Relaxed structures: Y4SnBi2

In Y4SnBi2, one Sn atom in 4 was replaced by Al, In or Pb. All runs used one cell of 28 atoms, in which the atoms and the lattice relaxed.

Y4SnBi2 (I-42d), relaxed in HSE06:
{"group": "I-42d", "cell": {"a": 9.303, "c": 9.384}, "sites": [["Bi", "8d", 0.1197, 0.75, 0.625], ["Sn", "4a", 0, 0, 0], ["Y", "16e", 0.0704, 0.6815, 0.9511]]}

Al substituting for Sn in Y4SnBi2 (I-42d), 1 in 4, relaxed in r2SCAN:
{"group": "P-4", "cell": {"a": 9.301, "c": 9.421}, "sites": [["Al", "1a", 0, 0, 0], ["Bi", "4h", 0.1197, 0.7495, 0.6226], ["Bi", "4h", 0.2498, 0.3815, 0.875], ["Sn", "1d", 0.5, 0.5, 0.5], ["Sn", "2g", 0, 0.5, 0.2497], ["Y", "4h", 0.069, 0.6889, 0.9512], ["Y", "4h", 0.0691, 0.82, 0.2944], ["Y", "4h", 0.182, 0.4285, 0.5488], ["Y", "4h", 0.3178, 0.4296, 0.201]]}

Al substituting for Sn in Y4SnBi2 (I-42d), 1 in 4, relaxed in PBEsol:
{"group": "P-4", "cell": {"a": 9.189, "c": 9.286}, "sites": [["Al", "1a", 0, 0, 0], ["Bi", "4h", 0.1206, 0.7497, 0.6233], ["Bi", "4h", 0.2495, 0.3805, 0.8753], ["Sn", "1d", 0.5, 0.5, 0.5], ["Sn", "2g", 0, 0.5, 0.2498], ["Y", "4h", 0.0704, 0.686, 0.9518], ["Y", "4h", 0.0706, 0.8211, 0.2956], ["Y", "4h", 0.1808, 0.4281, 0.5487], ["Y", "4h", 0.3194, 0.4291, 0.2014]]}

Al substituting for Sn in Y4SnBi2 (I-42d), 1 in 4, relaxed in HSE06:
{"group": "P-4", "cell": {"a": 9.278, "c": 9.406}, "sites": [["Al", "1a", 0, 0, 0], ["Bi", "4h", 0.1192, 0.7496, 0.6226], ["Bi", "4h", 0.2497, 0.3825, 0.875], ["Sn", "1d", 0.5, 0.5, 0.5], ["Sn", "2g", 0, 0.5, 0.2496], ["Y", "4h", 0.0691, 0.6889, 0.9511], ["Y", "4h", 0.0694, 0.8198, 0.2948], ["Y", "4h", 0.1821, 0.4285, 0.549], ["Y", "4h", 0.3179, 0.4299, 0.2008]]}

In substituting for Sn in Y4SnBi2 (I-42d), 1 in 4, relaxed in r2SCAN:
{"group": "P-4", "cell": {"a": 9.329, "c": 9.413}, "sites": [["Bi", "4h", 0.1203, 0.7498, 0.625], ["Bi", "4h", 0.2503, 0.3799, 0.8753], ["In", "1a", 0, 0, 0], ["Sn", "1d", 0.5, 0.5, 0.5], ["Sn", "2g", 0, 0.5, 0.2508], ["Y", "4h", 0.0699, 0.6815, 0.9515], ["Y", "4h", 0.0705, 0.8186, 0.2993], ["Y", "4h", 0.1819, 0.4297, 0.5491], ["Y", "4h", 0.3182, 0.4302, 0.2018]]}

In substituting for Sn in Y4SnBi2 (I-42d), 1 in 4, relaxed in PBEsol:
{"group": "P-4", "cell": {"a": 9.218, "c": 9.279}, "sites": [["Bi", "4h", 0.1212, 0.7498, 0.6253], ["Bi", "4h", 0.2504, 0.3785, 0.8752], ["In", "1a", 0, 0, 0], ["Sn", "1d", 0.5, 0.5, 0.5], ["Sn", "2g", 0, 0.5, 0.2509], ["Y", "4h", 0.0708, 0.6793, 0.9518], ["Y", "4h", 0.0714, 0.8199, 0.2997], ["Y", "4h", 0.1803, 0.429, 0.5491], ["Y", "4h", 0.3195, 0.4291, 0.2018]]}

In substituting for Sn in Y4SnBi2 (I-42d), 1 in 4, relaxed in HSE06:
{"group": "P-4", "cell": {"a": 9.312, "c": 9.391}, "sites": [["Bi", "4h", 0.1199, 0.7497, 0.625], ["Bi", "4h", 0.2503, 0.3804, 0.8752], ["In", "1a", 0, 0, 0], ["Sn", "1d", 0.5, 0.5, 0.5], ["Sn", "2g", 0, 0.5, 0.2508], ["Y", "4h", 0.0699, 0.6812, 0.9512], ["Y", "4h", 0.0704, 0.8188, 0.2998], ["Y", "4h", 0.1818, 0.4297, 0.5494], ["Y", "4h", 0.3182, 0.4304, 0.2013]]}

Pb substituting for Sn in Y4SnBi2 (I-42d), 1 in 4, relaxed in r2SCAN:
{"group": "P-4", "cell": {"a": 9.334, "c": 9.409}, "sites": [["Bi", "4h", 0.1202, 0.7503, 0.6265], ["Bi", "4h", 0.2501, 0.3793, 0.8751], ["Pb", "1a", 0, 0, 0], ["Sn", "1d", 0.5, 0.5, 0.5], ["Sn", "2g", 0, 0.5, 0.2506], ["Y", "4h", 0.0709, 0.6789, 0.9517], ["Y", "4h", 0.0714, 0.8174, 0.3014], ["Y", "4h", 0.1816, 0.4302, 0.5488], ["Y", "4h", 0.3183, 0.4299, 0.2017]]}

Pb substituting for Sn in Y4SnBi2 (I-42d), 1 in 4, relaxed in PBEsol:
{"group": "P-4", "cell": {"a": 9.224, "c": 9.274}, "sites": [["Bi", "4h", 0.1212, 0.7502, 0.6265], ["Bi", "4h", 0.2503, 0.3781, 0.8749], ["Pb", "1a", 0, 0, 0], ["Sn", "1d", 0.5, 0.5, 0.5], ["Sn", "2g", 0, 0.5, 0.2506], ["Y", "4h", 0.0716, 0.6772, 0.9519], ["Y", "4h", 0.072, 0.8189, 0.3013], ["Y", "4h", 0.18, 0.4294, 0.5487], ["Y", "4h", 0.3198, 0.4288, 0.2015]]}

Pb substituting for Sn in Y4SnBi2 (I-42d), 1 in 4, relaxed in HSE06:
{"group": "P-4", "cell": {"a": 9.315, "c": 9.385}, "sites": [["Bi", "4h", 0.1198, 0.7502, 0.6267], ["Bi", "4h", 0.2501, 0.3796, 0.8751], ["Pb", "1a", 0, 0, 0], ["Sn", "1d", 0.5, 0.5, 0.5], ["Sn", "2g", 0, 0.5, 0.2508], ["Y", "4h", 0.0709, 0.6787, 0.9516], ["Y", "4h", 0.0713, 0.8176, 0.3019], ["Y", "4h", 0.1815, 0.4303, 0.5491], ["Y", "4h", 0.3184, 0.4299, 0.2013]]}
